Relaxed structures: Fm-3m BaO(100) on Cmc21 BaMgF4(010)

6 cells of BaO(100) on 4 of BaMgF4(010), with [001] along [001]; the film is strained by +4.5% and −0.7% in the plane and −0.9% along its normal. The learned potential PET-MAD placed the film on the substrate, for up to three pairs of terminations. DFT then relaxed up to 6 Å on each side of the interface, with the rest of the substrate held and the rest of the film rigid, and the same atoms of each slab alone.

The interface (66 Ba, 96 F, 24 Mg and 42 O atoms), relaxed in r2SCAN+rVV10:
228
Lattice="0 5.7646 0 -16.434 0 0 0 0 51.84" pbc="T T F"
F -14.38 4.315 6.594
F -10.271 4.315 6.594
F -6.163 4.315 6.594
F -2.054 4.315 6.594
F -14.38 1.431 6.97
F -10.271 1.431 6.97
F -6.163 1.431 6.97
F -2.054 1.431 6.97
Ba -12.328 2.891 7.458
Ba -8.22 2.891 7.458
Ba -4.111 2.891 7.458
Ba -0.003 2.891 7.458
Mg -14.379 5.606 8.035
Mg -10.27 5.606 8.035
Mg -6.162 5.606 8.035
Mg -2.054 5.606 8.035
F -12.326 5.572 8.206
F -8.217 5.572 8.206
F -4.109 5.572 8.206
F 0 5.572 8.206
F -14.38 3.886 9.116
F -10.272 3.886 9.116
F -6.163 3.886 9.116
F -2.055 3.886 9.116
F -14.38 0.961 9.668
F -10.271 0.961 9.668
F -6.163 0.961 9.668
F -2.054 0.961 9.668
F -12.325 2.664 10.497
F -8.216 2.664 10.497
F -4.108 2.664 10.497
F 0.001 2.664 10.497
Mg -14.378 2.69 10.639
Mg -10.27 2.69 10.639
Mg -6.161 2.69 10.639
Mg -2.053 2.69 10.639
Ba -12.325 5.752 11.467
Ba -8.217 5.752 11.467
Ba -4.109 5.752 11.467
Ba 0 5.752 11.467
F -14.38 4.199 11.826
F -10.271 4.199 11.826
F -6.163 4.199 11.826
F -2.054 4.199 11.826
F -14.38 1.515 12.194
F -10.271 1.515 12.194
F -6.163 1.515 12.194
F -2.054 1.515 12.194
F -12.325 4.397 13.716
F -8.217 4.397 13.716
F -4.109 4.397 13.716
F 0 4.397 13.716
F -12.325 1.317 14.084
F -8.217 1.317 14.084
F -4.109 1.317 14.084
F 0 1.317 14.084
Ba -14.38 2.869 14.443
Ba -10.271 2.869 14.443
Ba -6.163 2.869 14.443
Ba -2.054 2.869 14.443
Mg -12.325 5.569 15.269
Mg -8.217 5.569 15.269
Mg -4.109 5.569 15.269
Mg 0 5.569 15.269
F -14.38 5.54 15.393
F -10.271 5.54 15.393
F -6.163 5.54 15.393
F -2.054 5.54 15.393
F -12.325 3.819 16.198
F -8.217 3.819 16.198
F -4.109 3.819 16.198
F 0 3.819 16.198
F -12.325 0.937 16.834
F -8.217 0.937 16.834
F -4.109 0.937 16.834
F 0 0.937 16.834
F -14.38 2.657 17.639
F -10.271 2.657 17.639
F -6.163 2.657 17.639
F -2.054 2.657 17.639
Mg -12.325 2.687 17.763
Mg -8.217 2.687 17.763
Mg -4.109 2.687 17.763
Mg 0 2.687 17.763
Ba -14.38 5.752 18.589
Ba -10.271 5.752 18.589
Ba -6.163 5.752 18.589
Ba -2.054 5.752 18.589
F -12.325 4.199 18.948
F -8.217 4.199 18.948
F -4.109 4.199 18.948
F 0 4.199 18.948
F -12.325 1.515 19.316
F -8.217 1.515 19.316
F -4.109 1.515 19.316
F 0 1.515 19.316
F -14.38 4.397 20.838
F -10.271 4.397 20.838
F -6.163 4.397 20.838
F -2.054 4.397 20.838
F -14.38 1.317 21.206
F -10.271 1.317 21.206
F -6.163 1.317 21.206
F -2.054 1.317 21.206
Ba -12.295 2.861 21.574
Ba -8.183 2.855 21.597
Ba -4.145 2.854 21.593
Ba -0.029 2.862 21.571
Mg -14.37 5.584 22.321
F -4.134 5.535 22.439
Mg -10.191 5.574 22.396
Mg -2.146 5.575 22.388
F -12.305 5.549 22.512
F -8.197 5.531 22.456
Mg -6.162 5.579 22.468
F -0.016 5.551 22.504
F -6.159 3.804 23.43
F -10.257 3.868 23.425
F -2.078 3.88 23.426
F -14.37 3.985 23.429
F -14.369 1.055 23.79
F -10.239 1.008 23.929
F -2.099 1.004 23.919
F -6.17 1.065 23.959
F -16.397 2.68 24.622
F -12.367 2.676 24.687
Mg -14.389 2.691 24.909
Mg -10.321 2.679 25.03
Mg -1.999 2.675 25.015
Mg -6.147 2.683 25.124
F -8.29 2.693 25.176
F -4.024 2.674 25.173
Ba -16.38 5.638 25.249
Ba -12.396 5.656 25.309
Ba -8.324 5.706 26.009
F -14.392 4.17 26.124
Ba -3.954 5.716 26.074
F -10.473 4.222 26.17
F -1.837 4.201 26.174
F -6.149 4.3 26.173
F -14.417 1.374 26.299
F -1.702 1.388 26.45
F -10.566 1.383 26.473
F -6.167 1.375 26.573
O -8.708 5.637 28.563
O -3.465 5.727 28.583
Ba -14.283 2.777 28.793
Ba -8.92 2.806 28.774
Ba -3.303 2.799 28.808
Ba -11.569 5.635 28.944
Ba -0.544 5.635 28.92
Ba -6.084 5.627 29.038
O -14.231 0.022 29.085
O -11.502 3.096 29.131
O -0.479 3.14 29.124
O -5.869 3.114 29.205
O -8.817 2.651 31.428
O -3.296 2.642 31.508
O -0.665 5.722 31.526
O -14.273 2.784 31.608
Ba -11.579 2.766 31.625
Ba -6.067 2.767 31.629
Ba -0.56 2.771 31.611
Ba -14.289 5.639 31.608
O -11.473 5.714 31.562
Ba -8.811 5.69 31.594
Ba -3.33 5.689 31.586
O -6.087 5.705 31.67
Ba -14.278 2.801 34.347
O -11.539 2.801 34.347
Ba -8.8 2.801 34.347
O -6.061 2.801 34.347
Ba -3.322 2.801 34.347
O -0.583 2.801 34.347
O -14.278 5.684 34.347
Ba -11.539 5.684 34.347
O -8.8 5.684 34.347
Ba -6.061 5.684 34.347
O -3.322 5.684 34.347
Ba -0.583 5.684 34.347
O -14.278 2.801 37.081
Ba -11.539 2.801 37.081
O -8.8 2.801 37.081
Ba -6.061 2.801 37.081
O -3.322 2.801 37.081
Ba -0.583 2.801 37.081
Ba -14.278 5.684 37.081
O -11.539 5.684 37.081
Ba -8.8 5.684 37.081
O -6.061 5.684 37.081
Ba -3.322 5.684 37.081
O -0.583 5.684 37.081
Ba -14.278 2.801 39.815
O -11.539 2.801 39.815
Ba -8.8 2.801 39.815
O -6.061 2.801 39.815
Ba -3.322 2.801 39.815
O -0.583 2.801 39.815
O -14.278 5.684 39.815
Ba -11.539 5.684 39.815
O -8.8 5.684 39.815
Ba -6.061 5.684 39.815
O -3.322 5.684 39.815
Ba -0.583 5.684 39.815
O -14.285 2.811 42.616
Ba -11.543 2.835 42.565
O -8.807 2.811 42.616
Ba -6.066 2.835 42.565
O -3.329 2.811 42.616
Ba -0.587 2.835 42.565
Ba -14.283 5.717 42.565
O -11.546 5.693 42.616
Ba -8.804 5.717 42.565
O -6.068 5.693 42.616
Ba -3.326 5.717 42.565
O -0.59 5.693 42.616
O -11.545 2.544 45.128
O -6.067 2.544 45.128
O -0.589 2.544 45.128
O -14.284 5.426 45.128
O -8.806 5.426 45.128
O -3.328 5.426 45.128
Ba -14.281 2.874 45.265
Ba -8.803 2.874 45.265
Ba -3.325 2.874 45.265
Ba -11.542 5.757 45.265
Ba -6.064 5.757 45.265
Ba -0.586 5.757 45.265

The strained slab of Fm-3m BaO(100) alone (42 Ba and 42 O atoms), relaxed in r2SCAN+rVV10:
84
Lattice="0 5.7646 0 -16.434 0 0 0 0 30.24" pbc="T T F"
Ba -14.277 2.839 6.958
Ba -8.799 2.839 6.958
Ba -3.321 2.839 6.958
Ba -11.538 5.721 6.958
Ba -6.06 5.721 6.958
Ba -0.582 5.721 6.958
O -11.538 2.565 7.083
O -6.06 2.563 7.083
O -0.582 2.563 7.082
O -14.277 5.446 7.082
O -8.8 5.447 7.083
O -3.322 5.446 7.083
O -14.277 2.761 9.577
Ba -11.538 2.828 9.643
O -8.799 2.76 9.577
Ba -6.06 2.83 9.644
O -3.321 2.756 9.577
Ba -0.582 2.829 9.643
O -11.538 5.644 9.577
O -6.06 5.639 9.577
O -0.582 5.64 9.577
Ba -14.277 5.71 9.643
Ba -8.799 5.711 9.643
Ba -3.321 5.712 9.643
Ba -14.275 2.785 12.387
O -11.536 2.785 12.387
Ba -8.797 2.785 12.387
O -6.058 2.785 12.387
Ba -3.319 2.785 12.387
O -0.58 2.785 12.387
O -14.275 5.667 12.387
Ba -11.536 5.667 12.387
O -8.797 5.667 12.387
Ba -6.058 5.667 12.387
O -3.319 5.667 12.387
Ba -0.58 5.667 12.387
O -14.275 2.785 15.121
Ba -11.536 2.785 15.121
O -8.797 2.785 15.121
Ba -6.058 2.785 15.121
O -3.319 2.785 15.121
Ba -0.58 2.785 15.121
Ba -14.275 5.667 15.121
O -11.536 5.667 15.121
Ba -8.797 5.667 15.121
O -6.058 5.667 15.121
Ba -3.319 5.667 15.121
O -0.58 5.667 15.121
Ba -14.275 2.785 17.855
O -11.536 2.785 17.855
Ba -8.797 2.785 17.855
O -6.058 2.785 17.855
Ba -3.319 2.785 17.855
O -0.58 2.785 17.855
O -14.275 5.667 17.855
Ba -11.536 5.667 17.855
O -8.797 5.667 17.855
Ba -6.058 5.667 17.855
O -3.319 5.667 17.855
Ba -0.58 5.667 17.855
Ba -11.541 2.818 20.605
Ba -6.063 2.818 20.605
Ba -0.585 2.818 20.605
Ba -14.28 5.701 20.605
Ba -8.802 5.701 20.605
Ba -3.324 5.701 20.605
O -14.283 2.794 20.656
O -8.805 2.794 20.656
O -3.327 2.794 20.656
O -11.544 5.676 20.656
O -6.066 5.676 20.656
O -0.588 5.676 20.656
O -11.543 2.528 23.169
O -6.065 2.528 23.169
O -0.587 2.528 23.169
O -14.282 5.41 23.169
O -8.804 5.41 23.169
O -3.326 5.41 23.169
Ba -14.278 2.858 23.305
Ba -8.8 2.858 23.305
Ba -3.322 2.858 23.305
Ba -11.539 5.74 23.305
Ba -6.061 5.74 23.305
Ba -0.584 5.74 23.305
